Relaxed point defects in MgHg2ZnSe4 (I-4)

Each is one defect in a periodic cell, named by the atoms that it adds and removes. Nearby atoms may have rearranged, and its site needn't be the most stable one. Unless it was free, the lattice is the bulk crystal's, which may come from another functional.

One Se vacancy (Hg12Mg6Se23Zn6, charge +2), relaxed in r2SCAN+rVV10:
47
Lattice="2.9786 -8.9357 -5.9542 2.9786 8.9357 -5.9542 8.9357 -2.9786 5.9542" pbc="T T T"
Mg 5.971 0.005 -11.887
Hg 6.016 -2.966 -8.877
Se 4.34 -1.463 -7.486
Se 10.256 -1.378 -7.468
Se 7.573 1.485 -7.529
Se 4.346 4.501 -7.469
Se 7.598 -4.583 -7.441
Hg 6.003 0.022 -6.069
Hg 5.835 -5.972 -5.961
Mg 8.951 -2.986 -6.002
Mg 8.898 2.954 -5.955
Mg 3 -2.958 -5.92
Se 7.367 -1.653 -4.474
Se 4.515 1.574 -4.463
Se 7.364 -7.522 -4.417
Se 4.528 -4.308 -4.411
Se 10.435 -4.313 -4.393
Se 13.334 -1.653 -4.416
Se 10.49 1.667 -4.428
Se 7.44 4.399 -4.444
Se 4.54 7.568 -4.434
Hg 9.293 -0.343 -3.368
Zn 5.623 3.348 -3.369
Zn 5.927 -8.9 -2.992
Hg 2.948 -5.938 -3.044
Zn 5.995 -3.013 -2.965
Hg 2.882 0.049 -2.99
Hg 8.955 -5.991 -2.931
Zn 11.924 -2.989 -2.935
Zn 11.945 2.945 -2.933
Hg 8.912 6.046 -2.904
Se 4.634 -1.479 -1.634
Se 10.577 4.45 -1.563
Se 10.585 -7.469 -1.498
Se 7.283 -4.468 -1.534
Se 10.552 -1.597 -1.472
Se 1.297 1.548 -1.537
Hg 3.006 -2.923 -0.101
Hg 8.983 -8.937 -0.009
Hg 8.897 -3.107 -0.007
Mg 11.925 -0.017 -0.03
Mg 5.647 -0.352 0.335
Hg 9.327 3.299 0.375
Se 7.559 -1.378 1.538
Se 10.369 -4.635 1.558
Se 10.424 1.3 1.566
Zn 8.899 0.045 3

One Se vacancy (Hg12Mg6Se23Zn6, charge -2), relaxed in r2SCAN+rVV10:
47
Lattice="2.9786 -8.9357 -5.9542 2.9786 8.9357 -5.9542 8.9357 -2.9786 5.9542" pbc="T T T"
Hg 6.063 -3.142 -8.939
Se 4.345 -1.486 -7.558
Se 10.329 -1.464 -7.486
Se 4.402 4.582 -7.498
Se 7.6 1.436 -7.447
Mg 3.014 -2.974 -5.953
Hg 6.023 -0.236 -5.957
Hg 5.994 -6.007 -5.929
Mg 9.031 -3.014 -5.898
Hg 11.856 0.104 -5.901
Se 4.467 1.607 -4.656
Se 10.664 -4.361 -4.501
Se 7.448 4.443 -4.528
Se 4.587 -4.303 -4.413
Se 7.574 -1.594 -4.363
Se 13.376 -1.613 -4.441
Se 4.535 7.584 -4.398
Se 7.465 -7.571 -4.342
Se 10.409 1.587 -4.312
Zn 5.935 2.984 -3.288
Hg 3.006 -5.966 -2.98
Hg 9.066 -5.791 -3.006
Zn 6.097 -2.941 -3.006
Zn 11.862 -2.893 -2.95
Hg 3.039 0.068 -3.018
Zn 11.85 3.016 -2.962
Zn 5.984 -8.928 -2.942
Hg 7.712 1.101 -2.94
Hg 9.083 5.818 -2.805
Se 10.419 -1.332 -1.77
Se 4.812 -1.359 -1.552
Se 10.605 -7.508 -1.525
Se 7.369 -4.388 -1.483
Se 4.792 4.261 -1.519
Se 1.353 1.447 -1.45
Se 10.409 4.132 -1.328
Hg 9.173 -2.854 -0.089
Hg 3.078 -2.807 -0.096
Mg 11.824 0.023 -0.147
Mg 6.046 -5.973 0.019
Hg 8.057 2.019 -0.026
Mg 11.811 5.812 -0.005
Mg 6.157 0.083 0.138
Se 10.404 -4.601 1.553
Se 7.563 -1.464 1.62
Se 10.431 1.311 1.553
Zn 9.029 -0.039 2.999

One Se vacancy (Hg12Mg6Se23Zn6, charge -1, atomic moments summing to 0.6 μB), relaxed in r2SCAN+rVV10:
47
Lattice="2.9786 -8.9357 -5.9542 2.9786 8.9357 -5.9542 8.9357 -2.9786 5.9542" pbc="T T T"
Hg 5.998 -3.094 -8.973
Se 7.714 -4.622 -7.484
Se 4.335 -1.489 -7.538
Se 10.309 -1.464 -7.503
Se 7.622 1.429 -7.513
Se 4.375 4.549 -7.496
Hg 6.077 -0.215 -6.006
Hg 5.981 -6.006 -5.934
Mg 3.001 -2.986 -5.932
Mg 8.985 -2.975 -5.896
Hg 11.81 0.044 -5.867
Se 4.524 1.558 -4.565
Se 10.577 -4.403 -4.503
Se 7.466 4.377 -4.496
Se 7.517 -7.578 -4.423
Se 4.6 -4.294 -4.408
Se 13.361 -1.634 -4.435
Se 4.542 7.567 -4.427
Se 7.579 -1.518 -4.309
Se 10.347 1.57 -4.287
Zn 5.902 3.033 -3.248
Zn 6.016 -8.932 -3.013
Hg 3 -5.954 -3.004
Zn 6.083 -2.911 -2.997
Zn 11.866 -2.94 -2.961
Hg 3.018 0.013 -2.968
Zn 11.83 2.99 -2.959
Hg 9.01 -5.84 -2.94
Hg 9.062 5.884 -2.859
Hg 7.872 1.024 -2.717
Se 10.439 -1.372 -1.757
Se 10.559 -7.519 -1.478
Se 7.354 -4.377 -1.478
Se 4.793 -1.393 -1.511
Se 1.339 1.469 -1.472
Se 10.406 4.194 -1.367
Hg 3.06 -2.88 -0.089
Hg 9.172 -2.882 -0.081
Mg 11.875 -0.058 -0.117
Hg 8.357 2.304 -0.139
Mg 6.04 -5.998 -0.012
Mg 6.225 0.142 0.026
Mg 11.831 5.839 -0.007
Se 10.397 1.269 1.522
Se 10.381 -4.62 1.569
Se 7.558 -1.407 1.556
Zn 8.962 -0.023 3.019

One Mg vacancy (Hg12Mg5Se24Zn6, charge -2), relaxed in r2SCAN+rVV10:
47
Lattice="2.9786 -8.9357 -5.9542 2.9786 8.9357 -5.9542 8.9357 -2.9786 5.9542" pbc="T T T"
Hg 6.076 -2.884 -9.064
Zn 8.91 -0.089 -8.969
Hg 5.823 2.893 -9.037
Se 7.566 -4.515 -7.487
Se 4.319 -1.472 -7.498
Se 10.301 -1.469 -7.494
Se 7.6 1.446 -7.511
Se 4.355 4.521 -7.477
Hg 5.841 -6.05 -6.107
Mg 8.953 -2.997 -5.954
Hg 5.951 0.004 -6.018
Mg 8.927 2.97 -5.958
Mg 2.986 -2.996 -5.941
Mg 2.987 3.009 -5.941
Hg 5.865 6.086 -5.853
Hg 11.993 -0.138 -5.846
Se 13.476 -1.813 -4.536
Se 4.399 7.771 -4.544
Se 7.368 -7.585 -4.445
Se 4.52 -4.364 -4.42
Se 10.505 -4.337 -4.428
Se 7.39 -1.64 -4.433
Se 4.511 1.611 -4.42
Se 10.497 1.634 -4.432
Se 7.392 4.346 -4.441
Hg 8.959 -5.992 -3.017
Zn 5.926 -2.98 -2.97
Zn 11.969 -2.915 -3.008
Hg 8.93 0.017 -2.997
Zn 5.956 2.99 -2.986
Hg 2.857 0.112 -2.888
Zn 11.85 3.02 -2.902
Hg 9.031 5.813 -2.879
Se 10.553 -7.517 -1.508
Se 7.313 -4.428 -1.537
Se 4.589 -1.517 -1.541
Se 10.573 -1.523 -1.527
Se 7.311 1.556 -1.509
Se 1.155 1.391 -1.404
Se 10.752 4.556 -1.394
Hg 9.069 3.057 -0.121
Hg 8.933 -2.978 0.032
Mg 5.953 -0.009 0.011
Se 10.379 -4.63 1.545
Se 7.487 -1.345 1.556
Se 10.376 1.357 1.551
Zn 9.007 -0.043 3.037

One Hg vacancy (Hg11Mg6Se24Zn6, charge -2), relaxed in r2SCAN+rVV10:
47
Lattice="2.9786 -8.9357 -5.9542 2.9786 8.9357 -5.9542 8.9357 -2.9786 5.9542" pbc="T T T"
Mg 5.912 0.062 -11.805
Hg 5.954 -2.92 -8.93
Zn 8.919 0.076 -8.854
Se 7.484 1.607 -7.688
Se 4.41 4.356 -7.677
Se 7.572 -4.526 -7.476
Se 10.301 -1.419 -7.456
Se 4.308 -1.448 -7.436
Hg 6.109 0.11 -6.118
Hg 5.77 5.851 -6.085
Mg 8.931 -2.976 -5.956
Mg 8.877 2.906 -6.026
Mg 3.036 3.042 -6.016
Mg 3.04 -3.037 -5.866
Hg 5.823 -5.781 -5.842
Hg 12.045 -0.163 -5.816
Se 7.379 -7.58 -4.462
Se 7.361 -1.625 -4.45
Se 4.523 1.612 -4.461
Se 10.49 1.651 -4.471
Se 7.374 4.322 -4.467
Se 10.47 -4.322 -4.407
Se 4.566 7.589 -4.425
Se 4.344 -4.439 -4.22
Se 13.527 -1.524 -4.209
Hg 8.909 -5.995 -2.965
Zn 5.876 -3.005 -3.047
Zn 11.99 -2.946 -3.032
Hg 2.995 -0.001 -2.971
Hg 8.975 -0.009 -3.048
Zn 5.94 2.977 -3
Hg 8.892 5.938 -2.994
Zn 11.937 2.926 -2.904
Se 10.566 -7.501 -1.496
Se 7.282 -4.412 -1.538
Se 4.601 -1.554 -1.5
Se 10.576 -1.539 -1.537
Se 1.365 1.531 -1.492
Se 7.313 1.527 -1.549
Se 10.584 4.457 -1.51
Hg 8.948 -3.004 -0.027
Mg 5.957 -0.001 0.002
Hg 8.941 2.992 -0.009
Se 10.364 -4.615 1.545
Se 7.506 -1.347 1.538
Se 10.393 1.341 1.527
Zn 8.953 -0.003 3.015

One Zn vacancy (Hg12Mg6Se24Zn5, charge -2), relaxed in r2SCAN+rVV10:
47
Lattice="2.9786 -8.9357 -5.9542 2.9786 8.9357 -5.9542 8.9357 -2.9786 5.9542" pbc="T T T"
Zn 8.929 -0.015 -8.948
Hg 5.945 2.961 -8.871
Hg 6.097 -3.013 -8.798
Se 4.321 -1.452 -7.502
Se 10.295 -1.48 -7.524
Se 7.596 1.419 -7.46
Se 4.324 4.526 -7.447
Hg 6.036 -5.808 -6.031
Mg 8.877 -2.999 -5.995
Hg 11.847 -0.004 -5.973
Mg 2.983 8.916 -5.952
Mg 2.974 -2.972 -5.944
Hg 5.793 0.093 -5.887
Mg 3.025 2.935 -5.887
Mg 8.889 3.027 -5.908
Se 7.381 -7.593 -4.454
Se 10.487 -4.334 -4.479
Se 7.385 -1.611 -4.457
Se 4.537 7.563 -4.457
Se 4.495 -4.333 -4.403
Se 13.35 -1.626 -4.434
Se 10.445 1.62 -4.405
Se 4.631 1.773 -4.311
Se 7.285 4.194 -4.336
Hg 8.929 -5.951 -3.053
Hg 3.011 0.13 -3.138
Zn 11.894 -2.996 -3.006
Zn 5.951 -2.935 -2.985
Zn 11.878 2.968 -2.939
Hg 8.813 0.04 -2.85
Se 4.592 -1.482 -1.561
Se 7.194 1.628 -1.611
Se 4.739 4.328 -1.614
Se 10.547 -7.482 -1.524
Se 7.291 -4.424 -1.538
Se 10.589 -1.519 -1.54
Se 1.362 1.54 -1.489
Se 10.533 4.42 -1.508
Hg 8.898 2.788 -0.064
Hg 3.16 -3.05 0.034
Hg 8.943 -2.973 -0.026
Mg 6.016 0.038 -0.038
Se 7.508 -1.339 1.54
Se 10.36 -4.617 1.552
Se 10.416 1.357 1.58
Hg 5.915 -3.094 2.798
Zn 8.964 -0.001 3.011

One interstitial Se atom (Hg12Mg6Se25Zn6, charge -2), loosely relaxed in r2SCAN+rVV10:
49
Lattice="2.9786 -8.9357 -5.9542 2.9786 8.9357 -5.9542 8.9357 -2.9786 5.9542" pbc="T T T"
Hg 5.97 -2.745 -9.062
Se 7.261 1.576 -7.75
Se 7.796 -4.277 -7.684
Se 4.293 -1.362 -7.509
Se 4.393 4.62 -7.293
Se 9.723 -0.363 -6.797
Hg 6.247 -5.735 -6.135
Mg 9.151 2.221 -6.11
Mg 8.981 -2.67 -6.036
Hg 5.981 0.105 -5.96
Hg 6.189 5.627 -5.684
Se 4.29 7.778 -4.664
Se 4.602 -4.244 -4.563
Se 10.486 -4.181 -4.575
Se 7.353 -7.426 -4.456
Se 7.645 3.525 -4.544
Se 7.335 -1.606 -4.368
Se 13.347 -1.485 -4.426
Se 4.447 1.618 -4.377
Se 10.778 1.608 -4.181
Zn 5.772 -8.866 -3.131
Hg 8.903 -5.755 -3.092
Hg 2.892 -5.59 -3.084
Zn 11.911 -2.905 -3.04
Hg 8.888 0.169 -3.021
Hg 9.053 5.34 -3.036
Zn 5.962 -3.007 -2.92
Hg 2.99 -0.081 -2.948
Zn 6.034 2.823 -2.922
Se 10.653 -7.372 -1.729
Se 10.557 -1.512 -1.586
Se 4.575 -1.618 -1.535
Se 1.497 1.685 -1.539
Se 7.226 -4.568 -1.44
Se 7.1 1.277 -1.328
Se 10.604 4.382 -1.302
Hg 9.189 -8.874 -0.167
Mg 11.838 -11.601 -0.11
Mg 11.918 -5.912 -0.053
Hg 8.955 -3.022 -0.105
Mg 11.92 -0.033 -0.019
Hg 8.734 2.811 -0.023
Mg 5.74 -0.42 0.437
Se 10.385 -4.642 1.534
Se 10.465 1.442 1.473
Se 7.75 -1.477 1.618
Se 4.312 -1.954 2.211
Zn 9.105 0.031 2.876
Zn 9.031 -5.841 3.167

One interstitial Se atom (Hg12Mg6Se25Zn6, charge -1, atomic moments summing to 0.7 μB), loosely relaxed in r2SCAN+rVV10:
49
Lattice="2.9786 -8.9357 -5.9542 2.9786 8.9357 -5.9542 8.9357 -2.9786 5.9542" pbc="T T T"
Hg 5.949 -2.804 -9.069
Se 7.764 -4.298 -7.686
Se 7.263 1.543 -7.68
Se 4.302 -1.383 -7.537
Se 4.384 4.616 -7.323
Se 9.859 -0.47 -6.937
Hg 6.198 -5.715 -6.158
Mg 9.136 2.392 -6.163
Mg 8.986 -2.704 -6.063
Mg 3.011 2.94 -5.976
Hg 5.933 0.028 -5.929
Hg 6.195 5.732 -5.676
Se 4.33 7.705 -4.69
Se 10.494 -4.19 -4.582
Se 7.617 3.715 -4.562
Se 7.316 -7.4 -4.463
Se 4.593 -4.251 -4.537
Se 7.36 -1.616 -4.381
Se 13.407 -1.536 -4.418
Se 4.461 1.6 -4.362
Se 10.661 1.575 -4.261
Se 7.234 6.986 -3.444
Zn 5.66 -8.742 -3.209
Hg 8.923 -5.759 -3.098
Hg 2.905 -5.609 -3.054
Zn 11.917 -2.912 -3.053
Hg 8.851 0.13 -2.955
Hg 9.178 5.43 -3.023
Zn 5.964 -2.999 -2.925
Hg 2.972 -0.069 -2.905
Zn 6.039 2.856 -2.945
Se 10.646 -7.368 -1.72
Se 10.579 -1.503 -1.601
Se 7.267 -4.514 -1.466
Se 4.592 -1.614 -1.474
Se 1.459 1.671 -1.532
Se 7.083 1.308 -1.346
Se 10.624 4.291 -1.332
Mg 11.833 -11.689 -0.148
Hg 9.265 -8.838 -0.073
Mg 11.934 -5.914 -0.054
Hg 9.025 -3.016 -0.1
Hg 8.731 2.8 -0.012
Mg 5.723 -0.362 0.471
Se 10.403 -4.647 1.54
Se 10.443 1.399 1.463
Se 7.718 -1.483 1.582
Zn 9.066 0.02 2.888
Zn 9.013 -5.921 3.082

One interstitial Mg atom (Hg12Mg7Se24Zn6, charge +2), loosely relaxed in r2SCAN+rVV10:
49
Lattice="2.9786 -8.9357 -5.9542 2.9786 8.9357 -5.9542 8.9357 -2.9786 5.9542" pbc="T T T"
Mg 5.949 0.014 -11.891
Hg 6.196 -2.953 -8.911
Se 7.602 -4.586 -7.45
Se 10.292 -1.476 -7.536
Se 4.331 -1.448 -7.483
Se 7.584 1.456 -7.535
Se 4.307 4.541 -7.461
Mg 8.946 -2.992 -6.002
Mg 8.904 2.986 -5.976
Hg 5.896 -5.968 -5.944
Mg 2.992 -2.98 -5.835
Hg 11.7 -0.13 -5.812
Hg 6.142 0.148 -5.805
Se 7.374 -7.615 -4.459
Se 4.554 7.609 -4.469
Se 10.497 -4.361 -4.414
Se 4.541 -4.337 -4.385
Se 7.421 -1.683 -4.446
Se 13.375 -1.589 -4.426
Se 4.462 1.612 -4.436
Se 10.461 1.687 -4.426
Se 7.371 4.302 -4.431
Mg 11.912 -5.955 -3.069
Zn 5.96 -8.94 -2.983
Hg 2.944 -5.891 -2.952
Zn 5.954 -2.96 -2.967
Zn 11.931 -2.856 -2.958
Hg 2.984 -0.045 -2.957
Hg 8.943 -0.001 -3.048
Zn 5.924 2.957 -3.021
Hg 8.69 -5.986 -2.928
Se 7.248 1.472 -1.596
Se 10.6 4.474 -1.572
Se 10.573 -7.486 -1.522
Se 7.286 -4.362 -1.479
Se 4.626 -1.534 -1.526
Se 10.544 -1.494 -1.535
Se 1.365 1.5 -1.519
Hg 8.912 2.979 -0.336
Hg 3.017 -2.992 -0.029
Hg 8.98 -2.967 0.007
Mg 5.965 -0.022 0.016
Mg 11.917 0.008 -0.021
Se 10.367 -4.596 1.545
Se 7.51 -1.354 1.518
Se 10.349 1.393 1.532
Hg 5.961 -3.002 2.88
Zn 8.96 -5.95 2.979
Zn 8.945 -0.112 3.002

One interstitial Hg atom (Hg13Mg6Se24Zn6, charge +2), loosely relaxed in r2SCAN+rVV10:
49
Lattice="2.9786 -8.9357 -5.9542 2.9786 8.9357 -5.9542 8.9357 -2.9786 5.9542" pbc="T T T"
Hg 5.898 -3.026 -8.92
Zn 8.842 -0.185 -8.925
Se 7.567 -4.53 -7.485
Se 10.293 -1.562 -7.549
Se 4.323 -1.408 -7.503
Se 7.664 1.42 -7.496
Se 4.362 4.502 -7.502
Hg 5.863 -5.97 -6.136
Mg 8.863 -2.984 -5.965
Hg 6.002 -0.004 -5.972
Mg 3.023 2.995 -5.957
Mg 2.985 -8.928 -5.948
Mg 3.188 -3.062 -5.906
Hg 11.59 -0.091 -5.868
Mg 8.842 3.017 -5.874
Se 10.782 -4.126 -4.668
Se 7.251 -7.839 -4.59
Se 13.456 -1.452 -4.516
Se 4.566 1.637 -4.467
Se 4.691 -4.377 -4.358
Se 7.416 -1.625 -4.402
Se 10.462 1.716 -4.408
Se 7.307 4.364 -4.413
Se 4.414 7.51 -4.43
Hg 10.499 -5.865 -2.977
Zn 12.112 -2.793 -3.035
Hg 3.121 -0.017 -3.037
Hg 8.888 0.068 -3.014
Zn 5.931 2.986 -2.974
Hg 7.525 -6.081 -2.92
Hg 3.057 -5.922 -2.933
Zn 5.968 -2.886 -2.914
Se 10.642 -1.44 -1.644
Se 1.395 1.402 -1.602
Se 10.683 4.468 -1.638
Se 4.629 -1.501 -1.469
Se 7.305 1.582 -1.523
Se 10.697 -7.709 -1.355
Se 7.29 -4.232 -1.293
Hg 9.193 2.881 -0.255
Hg 2.932 -2.942 -0.039
Mg 6.134 -0.056 -0.006
Hg 9.391 -2.933 0.053
Se 10.552 -4.71 1.521
Se 7.621 -1.459 1.461
Se 10.359 1.299 1.525
Hg 6.013 -3.039 2.84
Zn 9.044 -5.962 2.946
Zn 8.992 -0.136 2.955

One interstitial Zn atom (Hg12Mg6Se24Zn7, charge +2), relaxed in r2SCAN+rVV10:
49
Lattice="2.9786 -8.9357 -5.9542 2.9786 8.9357 -5.9542 8.9357 -2.9786 5.9542" pbc="T T T"
Hg 6.245 -2.958 -8.906
Zn 8.938 -0.019 -8.93
Se 4.332 -1.465 -7.515
Se 10.298 -1.489 -7.532
Se 7.576 1.453 -7.543
Se 4.298 4.544 -7.458
Se 7.612 -4.606 -7.434
Mg 8.974 -3.022 -5.987
Hg 5.88 -5.977 -5.938
Mg 2.994 -2.978 -5.869
Mg 14.877 -2.964 -5.943
Hg 11.684 -0.133 -5.801
Hg 6.153 0.155 -5.787
Se 7.368 -7.629 -4.462
Se 7.43 -1.695 -4.453
Se 4.558 7.612 -4.482
Se 10.521 -4.4 -4.377
Se 4.533 -4.33 -4.393
Se 13.375 -1.583 -4.431
Se 4.452 1.616 -4.441
Se 10.457 1.695 -4.433
Se 7.366 4.301 -4.433
Hg 8.947 -0.006 -3.053
Zn 11.918 -5.952 -3
Hg 2.937 -5.879 -2.955
Zn 5.949 -2.958 -2.97
Zn 11.935 -2.858 -2.962
Hg 2.974 -0.045 -2.958
Zn 5.926 2.947 -3.022
Hg 8.652 -5.977 -2.939
Se 10.573 -7.459 -1.557
Se 7.26 1.471 -1.598
Se 10.595 4.469 -1.572
Se 7.281 -4.35 -1.473
Se 4.627 -1.525 -1.533
Se 10.551 -1.487 -1.535
Se 1.354 1.504 -1.528
Hg 8.913 2.976 -0.319
Mg 5.916 -5.948 -0.031
Hg 3.026 -2.992 -0.04
Hg 8.994 -2.965 0.007
Mg 5.972 -0.019 0.011
Mg 11.894 0.034 -0.003
Se 10.374 -4.605 1.535
Se 7.513 -1.355 1.511
Se 10.333 1.438 1.57
Hg 5.97 -3.008 2.87
Zn 8.96 -5.946 2.976
Zn 8.938 -0.098 2.993

Se in place of one Mg atom (Hg12Mg5Se25Zn6, charge +2), relaxed in r2SCAN+rVV10:
48
Lattice="2.9786 -8.9357 -5.9542 2.9786 8.9357 -5.9542 8.9357 -2.9786 5.9542" pbc="T T T"
Hg 5.832 -3.052 -8.841
Se 7.583 -4.518 -7.504
Se 4.327 -1.417 -7.468
Se 10.235 -1.443 -7.507
Se 7.568 1.443 -7.469
Se 4.302 4.489 -7.479
Mg 8.913 -2.98 -5.957
Se 2.989 -8.92 -5.95
Hg 6.038 -5.889 -5.855
Hg 5.964 0.002 -5.921
Mg 2.983 2.928 -5.946
Mg 8.945 2.979 -5.94
Se 13.313 -1.539 -4.456
Se 7.404 -7.615 -4.422
Se 4.513 -4.291 -4.427
Se 10.471 -4.321 -4.447
Se 7.387 -1.645 -4.427
Se 4.53 1.634 -4.399
Se 10.467 1.663 -4.366
Se 7.403 4.317 -4.398
Se 4.512 7.482 -4.408
Hg 3.076 -0.11 -3.069
Zn 5.929 -8.89 -2.979
Hg 8.919 -5.935 -2.995
Zn 5.968 -2.974 -2.961
Zn 11.918 -3.034 -2.996
Hg 8.914 -0.033 -3.008
Zn 5.972 2.966 -2.953
Hg 3.054 -5.897 -2.932
Se 10.612 -1.527 -1.596
Se 10.564 -7.47 -1.54
Se 7.296 -4.434 -1.535
Se 4.64 -1.534 -1.501
Se 1.401 1.538 -1.536
Se 7.341 1.536 -1.538
Se 10.531 4.434 -1.517
Hg 8.801 -8.802 -0.121
Hg 3.051 -3.076 -0.094
Hg 8.969 -2.975 -0.12
Mg 11.903 -5.94 0
Mg 5.997 0.015 0.009
Hg 8.886 2.891 0.107
Se 10.358 -4.582 1.508
Se 7.543 -1.381 1.493
Se 10.381 1.269 1.554
Hg 5.894 -2.868 2.867
Zn 9.01 -5.948 2.968
Zn 8.859 -0.009 2.985

Se in place of one Mg atom (Hg12Mg5Se25Zn6, charge -2), loosely relaxed in r2SCAN+rVV10:
48
Lattice="2.9786 -8.9357 -5.9542 2.9786 8.9357 -5.9542 8.9357 -2.9786 5.9542" pbc="T T T"
Hg 6.238 -2.956 -9.125
Se 10.102 -1.603 -7.742
Se 7.638 -4.56 -7.494
Se 4.424 -1.635 -7.448
Se 7.758 1.313 -7.409
Se 4.399 4.572 -7.397
Hg 5.887 -6.097 -6.184
Hg 6.004 -0.117 -6.001
Mg 3.033 2.968 -5.957
Mg 3.001 -3.067 -5.894
Mg 8.998 -3.012 -5.938
Mg 9.015 2.927 -5.905
Se 13.378 -2.206 -5.609
Se 10.626 1.463 -4.606
Se 7.34 4.32 -4.578
Se 4.254 7.846 -4.638
Se 7.407 -7.566 -4.487
Se 10.677 -4.263 -4.457
Se 4.611 1.588 -4.483
Se 4.625 -4.385 -4.434
Se 7.48 -1.679 -4.38
Se 12.98 -1.112 -3.554
Zn 5.872 -9.006 -3.187
Hg 8.992 -5.824 -3.212
Zn 11.957 2.824 -3.075
Hg 9.113 -0.006 -3.013
Hg 2.917 0.172 -2.983
Zn 6.034 2.958 -3.017
Zn 5.983 -2.992 -2.938
Hg 8.94 5.664 -2.932
Hg 3.289 -5.915 -2.767
Zn 11.901 -3.063 -2.632
Se 10.627 -7.375 -1.675
Se 4.636 -1.488 -1.575
Se 7.408 1.536 -1.555
Se 10.769 4.375 -1.644
Se 7.327 -4.48 -1.536
Se 1.208 1.367 -1.473
Se 10.42 -1.612 -1.287
Hg 9.001 -9.105 -0.584
Hg 9.183 2.995 -0.12
Mg 6.01 0.011 -0.027
Hg 2.883 -2.685 0.06
Hg 8.745 -3.05 0.212
Se 10.426 -4.651 1.527
Se 7.396 -1.325 1.648
Se 10.456 1.324 1.553
Zn 9.032 -0.045 3.003

Se in place of one Mg atom (Hg12Mg5Se25Zn6, charge +1, atomic moments summing to 0.7 μB), relaxed in r2SCAN+rVV10:
48
Lattice="2.9786 -8.9357 -5.9542 2.9786 8.9357 -5.9542 8.9357 -2.9786 5.9542" pbc="T T T"
Hg 5.81 -3.109 -8.861
Se 7.622 -4.492 -7.51
Se 10.284 -1.484 -7.526
Se 4.324 -1.435 -7.473
Se 7.585 1.443 -7.504
Se 4.275 4.516 -7.468
Hg 6.014 -5.901 -5.962
Hg 5.981 0.011 -5.964
Mg 8.93 2.976 -5.955
Mg 8.949 -2.969 -5.943
Mg 2.974 2.932 -5.943
Se 3.275 -8.587 -5.601
Se 10.488 -4.364 -4.47
Se 7.376 -7.593 -4.438
Se 4.518 -4.326 -4.434
Se 7.38 -1.652 -4.438
Se 13.247 -1.493 -4.372
Se 4.529 1.616 -4.418
Se 10.44 1.634 -4.391
Se 7.394 4.312 -4.413
Se 4.542 7.454 -4.34
Hg 3.031 -0.128 -3.097
Zn 5.972 -8.931 -2.973
Hg 8.916 -5.937 -3.02
Zn 11.882 -3.053 -2.991
Zn 5.96 -2.99 -2.972
Hg 8.878 -0.023 -2.991
Zn 5.969 2.953 -2.967
Hg 8.986 5.886 -2.97
Hg 3 -5.882 -2.921
Se 10.585 -1.533 -1.583
Se 1.441 1.582 -1.634
Se 10.556 -7.471 -1.543
Se 7.299 -4.434 -1.536
Se 4.62 -1.543 -1.522
Se 7.308 1.528 -1.516
Se 10.618 4.449 -1.494
Hg 8.789 -8.818 -0.138
Hg 3.029 -3.064 -0.079
Hg 8.94 -2.946 -0.075
Hg 8.992 2.972 -0.06
Mg 11.908 -5.958 0.004
Mg 5.953 0.004 0.015
Se 10.328 -4.622 1.489
Se 7.47 -1.39 1.509
Se 10.332 1.275 1.514
Zn 8.917 -5.936 2.979
Zn 8.829 -0.009 2.954

Se in place of one Mg atom (Hg12Mg5Se25Zn6, charge -1, atomic moments summing to 0.7 μB), loosely relaxed in r2SCAN+rVV10:
48
Lattice="2.9786 -8.9357 -5.9542 2.9786 8.9357 -5.9542 8.9357 -2.9786 5.9542" pbc="T T T"
Hg 6.231 -2.974 -9.083
Se 10.192 -1.608 -7.676
Se 7.629 -4.582 -7.471
Se 4.428 -1.619 -7.451
Se 7.71 1.297 -7.412
Se 4.375 4.557 -7.393
Hg 5.858 -6.054 -6.101
Mg 2.997 -3.032 -5.891
Mg 8.968 -3.008 -5.935
Hg 5.932 -0.069 -5.946
Mg 3.021 2.943 -5.948
Mg 9 2.919 -5.934
Se 13.745 -2.031 -5.732
Se 10.601 1.483 -4.596
Se 4.329 7.793 -4.595
Se 7.389 -7.581 -4.484
Se 10.633 -4.296 -4.483
Se 7.354 4.278 -4.537
Se 4.563 -4.386 -4.4
Se 7.445 -1.669 -4.395
Se 4.534 1.574 -4.404
Se 12.951 -1.148 -3.691
Hg 8.931 -5.849 -3.185
Zn 5.916 -9.033 -3.128
Zn 11.933 2.829 -3.059
Zn 5.981 -2.995 -2.956
Hg 9.074 -0.014 -3.041
Zn 6.015 2.93 -2.992
Hg 8.99 5.666 -2.983
Hg 2.928 -0.013 -2.934
Hg 3.242 -5.884 -2.662
Zn 11.909 -3.127 -2.727
Se 10.643 -7.336 -1.697
Se 7.413 1.521 -1.557
Se 10.766 4.389 -1.606
Se 7.324 -4.465 -1.537
Se 4.638 -1.538 -1.528
Se 1.222 1.439 -1.525
Se 10.489 -1.613 -1.385
Hg 8.977 -8.994 -0.59
Hg 9.147 2.998 -0.127
Mg 6.004 0.021 -0.031
Hg 8.792 -2.988 0.132
Hg 2.914 -2.78 0.126
Se 10.376 -4.643 1.516
Se 10.463 1.348 1.525
Se 7.416 -1.322 1.615
Zn 9.018 0.007 2.947
